Relaxed structures: P63/mmc V2AlC(0001) on Fm-3m YP(100)

16 cells of V2AlC(0001) on 7 of YP(100), with [11-20] along [001]; the film is strained by −0.5% and −1.6% in the plane and +0.6% along its normal. The learned potential PET-MAD placed the film on the substrate, for up to three pairs of terminations. DFT then relaxed up to 6 Å on each side of the interface, with the rest of the substrate held and the rest of the film rigid, and the same atoms of each slab alone.

The interface (32 Al, 32 C, 35 P, 64 V and 35 Y atoms), relaxed in r2SCAN+rVV10:
198
Lattice="4.009 4.009 0 -16.036 12.027 0 0 0 38.4" pbc="T T F"
P -2.004 2.008 6.753
P 2.005 2.008 6.753
P -6.013 6.017 6.753
P -2.004 6.017 6.753
P -10.022 10.026 6.753
P -6.013 10.026 6.753
P -10.022 14.035 6.753
Y -0.001 0.004 6.871
Y -4.01 4.013 6.871
Y 0 4.013 6.871
Y -8.019 8.022 6.871
Y -4.01 8.022 6.871
Y -12.028 12.031 6.871
Y -8.019 12.031 6.871
Y -2.005 2.006 9.599
Y 2.004 2.006 9.599
P -4.012 4.011 9.625
P -0.003 4.011 9.625
P 4.006 4.011 9.625
Y -6.014 6.015 9.599
Y -2.005 6.015 9.599
P -8.021 8.02 9.625
P -4.012 8.02 9.625
Y -10.023 10.024 9.599
Y -6.014 10.024 9.599
P -12.03 12.029 9.625
P -8.021 12.029 9.625
Y -10.023 14.033 9.599
Y 0 0 12.444
P -2.005 2.005 12.444
P 2.005 2.004 12.444
Y -4.009 4.009 12.444
Y 0 4.009 12.444
P -6.013 6.013 12.444
P -2.005 6.013 12.444
Y -8.018 8.018 12.444
Y -4.009 8.018 12.444
P -10.023 10.023 12.444
P -6.013 10.023 12.444
Y -12.027 12.027 12.444
Y -8.018 12.027 12.444
P -10.023 14.031 12.444
Y -2.016 2.017 15.213
Y 1.99 2.021 15.209
P -4.004 4.005 15.24
P -0.004 4.014 15.235
Y -2 6.01 15.18
P -4 8.009 15.248
Y -6.002 10.012 15.213
Y -10.03 14.04 15.226
P -0.009 0.01 15.266
Y -6.009 6.01 15.273
P -7.999 8.001 15.277
Y -10.021 10.023 15.321
P -8.019 12.03 15.334
P -12.061 12.062 15.302
Y -3.976 3.98 17.926
Y -0.089 4.101 17.92
Y -3.918 7.928 17.948
Y -0.109 0.115 17.954
Y -8.001 8.005 18.016
Y -11.995 12.001 18.044
P -10.011 10.015 18.068
Y -8.007 12.02 18.096
P -5.912 5.913 18.295
P -2.019 2.024 18.514
P 1.783 2.231 18.577
P -2.019 6.032 18.619
P -5.855 9.869 18.708
P -10.167 14.182 18.678
V -0.177 2.212 20.463
V 1.804 4.192 20.463
V -3.729 5.8 20.505
V -1.785 7.745 20.503
V -9.999 10.006 20.483
V -2.936 2.942 20.606
V -1.015 5.031 20.622
V -6.502 6.509 20.573
V -13.463 13.47 20.641
V -9.301 7.253 20.667
V -4.559 8.574 20.679
V -7.248 9.308 20.667
V -12.773 10.696 20.681
V -10.689 12.779 20.681
V -11.392 15.407 20.669
V -7.988 12.003 20.834
C 0.203 3.812 21.637
C 0.966 1.041 21.694
C -1.777 1.783 21.685
C 2.974 3.05 21.694
C -2.574 4.58 21.684
C -5.327 5.334 21.652
C -8.088 6.105 21.747
C -0.564 6.59 21.684
C -3.334 7.35 21.691
C -6.099 8.095 21.748
C -8.844 8.85 21.742
C -11.563 9.6 21.794
C -6.821 10.836 21.849
C -9.593 11.57 21.795
C -12.31 12.316 21.761
C -10.303 14.319 21.872
V -0.639 0.647 22.814
V 1.364 2.653 22.84
V -1.37 3.396 22.821
V -4.168 4.174 22.798
V 0.62 5.386 22.821
V -4.903 6.903 22.846
V -2.887 8.919 22.845
V -2.156 6.172 22.853
V -7.665 7.672 22.876
V -10.391 8.441 22.926
V -5.651 9.668 22.93
V -8.434 10.397 22.927
V -11.158 11.165 22.904
V -13.911 11.944 22.919
V -11.937 13.917 22.919
V -9.151 13.168 22.959
Al -0.229 2.239 25.041
Al -2.985 2.991 25.041
Al 1.776 4.243 25.041
Al -0.98 4.995 25.041
Al -3.736 5.747 25.041
Al -6.493 6.499 25.041
Al -9.249 7.25 25.041
Al -1.732 7.751 25.041
Al -4.488 8.503 25.041
Al -7.244 9.255 25.041
Al -10.001 10.006 25.041
Al -12.757 10.758 25.041
Al -7.996 12.011 25.041
Al -10.752 12.763 25.041
Al -13.508 13.514 25.041
Al -11.504 15.519 25.041
V -0.642 0.652 27.198
V 1.362 2.656 27.198
V -1.394 3.408 27.198
V -4.15 4.16 27.198
V 0.61 5.413 27.198
V -2.146 6.164 27.198
V -4.902 6.916 27.198
V -7.658 7.668 27.198
V -10.414 8.419 27.198
V -2.898 8.921 27.198
V -5.654 9.672 27.198
V -8.41 10.424 27.198
V -11.166 11.176 27.198
V -13.922 11.927 27.198
V -9.162 13.18 27.198
V -11.918 13.932 27.198
C 0.945 1.069 28.343
C -1.811 1.821 28.343
C 2.95 3.074 28.343
C 0.194 3.825 28.343
C -2.562 4.577 28.343
C -5.319 5.329 28.343
C -8.075 6.081 28.343
C -0.558 6.582 28.343
C -3.314 7.333 28.343
C -6.07 8.085 28.343
C -8.827 8.837 28.343
C -11.583 9.588 28.343
C -6.822 10.841 28.343
C -9.578 11.593 28.343
C -12.335 12.345 28.343
C -10.33 14.349 28.343
V -0.222 2.236 29.476
V -2.978 2.988 29.476
V 1.782 4.241 29.476
V -0.974 4.992 29.476
V -3.73 5.744 29.476
V -6.486 6.496 29.476
V -9.242 7.248 29.476
V -1.726 7.749 29.476
V -4.482 8.5 29.476
V -7.238 9.252 29.476
V -9.994 10.004 29.476
V -12.75 10.755 29.476
V -7.99 12.008 29.476
V -10.746 12.76 29.476
V -13.502 13.512 29.476
V -11.498 15.516 29.476
Al -0.636 0.65 31.685
Al 1.369 2.654 31.685
Al -1.387 3.406 31.685
Al -4.144 4.158 31.685
Al 0.617 5.411 31.685
Al -2.139 6.162 31.685
Al -4.895 6.914 31.685
Al -7.652 7.666 31.685
Al -10.408 8.417 31.685
Al -2.891 8.918 31.685
Al -5.647 9.67 31.685
Al -8.403 10.422 31.685
Al -11.159 11.174 31.685
Al -13.916 11.925 31.685
Al -9.155 13.178 31.685
Al -11.911 13.93 31.685

The strained slab of P63/mmc V2AlC(0001) alone (32 Al, 32 C and 64 V atoms), relaxed in r2SCAN+rVV10:
128
Lattice="4.009 4.009 0 -16.036 12.027 0 0 0 25.6" pbc="T T F"
V -0.222 2.234 7.283
V -2.977 2.984 7.283
V 1.783 4.238 7.283
V -0.975 4.989 7.283
V -3.729 5.742 7.283
V -6.486 6.494 7.283
V -9.241 7.244 7.283
V -1.725 7.744 7.283
V -4.482 8.497 7.284
V -7.238 9.248 7.283
V -9.993 10 7.283
V -12.75 10.753 7.283
V -7.988 12.004 7.283
V -10.746 12.757 7.283
V -13.502 13.508 7.283
V -11.497 15.513 7.283
C 0.944 1.067 8.343
C -1.812 1.818 8.344
C 2.949 3.071 8.342
C 0.193 3.823 8.343
C -2.564 4.574 8.343
C -5.32 5.326 8.342
C -8.076 6.078 8.343
C -0.559 6.579 8.343
C -3.315 7.331 8.343
C -6.072 8.082 8.344
C -8.828 8.834 8.343
C -11.584 9.586 8.343
C -6.823 10.838 8.343
C -9.579 11.59 8.343
C -12.335 12.342 8.343
C -10.331 14.346 8.343
V -0.644 0.65 9.503
V 1.361 2.655 9.503
V -1.396 3.407 9.504
V -4.152 4.159 9.503
V 0.609 5.411 9.503
V -2.147 6.163 9.504
V -4.904 6.914 9.504
V -7.66 7.666 9.504
V -10.416 8.418 9.504
V -2.899 8.919 9.503
V -5.656 9.671 9.504
V -8.412 10.422 9.504
V -11.167 11.174 9.503
V -13.924 11.926 9.504
V -9.163 13.178 9.503
V -11.92 13.93 9.503
Al -0.232 2.241 11.675
Al -2.988 2.992 11.675
Al 1.773 4.245 11.675
Al -0.983 4.997 11.675
Al -3.739 5.748 11.675
Al -6.495 6.5 11.675
Al -9.252 7.252 11.675
Al -1.735 7.753 11.675
Al -4.491 8.505 11.675
Al -7.247 9.256 11.675
Al -10.003 10.008 11.675
Al -12.76 10.76 11.675
Al -7.999 12.013 11.675
Al -10.755 12.764 11.675
Al -13.511 13.516 11.675
Al -11.507 15.521 11.675
V -0.645 0.654 13.832
V 1.359 2.658 13.832
V -1.397 3.41 13.832
V -4.153 4.162 13.832
V 0.608 5.414 13.832
V -2.149 6.166 13.832
V -4.905 6.918 13.832
V -7.661 7.669 13.832
V -10.417 8.421 13.832
V -2.9 8.922 13.832
V -5.657 9.674 13.832
V -8.413 10.426 13.832
V -11.169 11.177 13.832
V -13.925 11.929 13.832
V -9.164 13.182 13.832
V -11.921 13.934 13.832
C 0.943 1.071 14.977
C -1.814 1.823 14.977
C 2.947 3.075 14.977
C 0.191 3.827 14.977
C -2.565 4.579 14.977
C -5.322 5.331 14.977
C -8.078 6.082 14.977
C -0.561 6.583 14.977
C -3.317 7.335 14.977
C -6.073 8.087 14.977
C -8.829 8.838 14.977
C -11.586 9.59 14.977
C -6.825 10.843 14.977
C -9.581 11.595 14.977
C -12.337 12.346 14.977
C -10.333 14.351 14.977
V -0.225 2.238 16.11
V -2.981 2.99 16.11
V 1.78 4.242 16.11
V -0.977 4.994 16.11
V -3.733 5.746 16.11
V -6.489 6.497 16.11
V -9.245 7.249 16.11
V -1.728 7.75 16.11
V -4.484 8.502 16.11
V -7.241 9.254 16.11
V -9.997 10.005 16.11
V -12.753 10.757 16.11
V -7.992 12.01 16.11
V -10.749 12.762 16.11
V -13.505 13.513 16.11
V -11.5 15.518 16.11
Al -0.639 0.652 18.32
Al 1.366 2.656 18.32
Al -1.39 3.408 18.32
Al -4.146 4.16 18.32
Al 0.614 5.412 18.32
Al -2.142 6.164 18.32
Al -4.898 6.916 18.32
Al -7.654 7.667 18.32
Al -10.411 8.419 18.32
Al -2.894 8.92 18.32
Al -5.65 9.672 18.32
Al -8.406 10.424 18.32
Al -11.162 11.175 18.32
Al -13.918 11.927 18.32
Al -9.158 13.18 18.32
Al -11.914 13.931 18.32
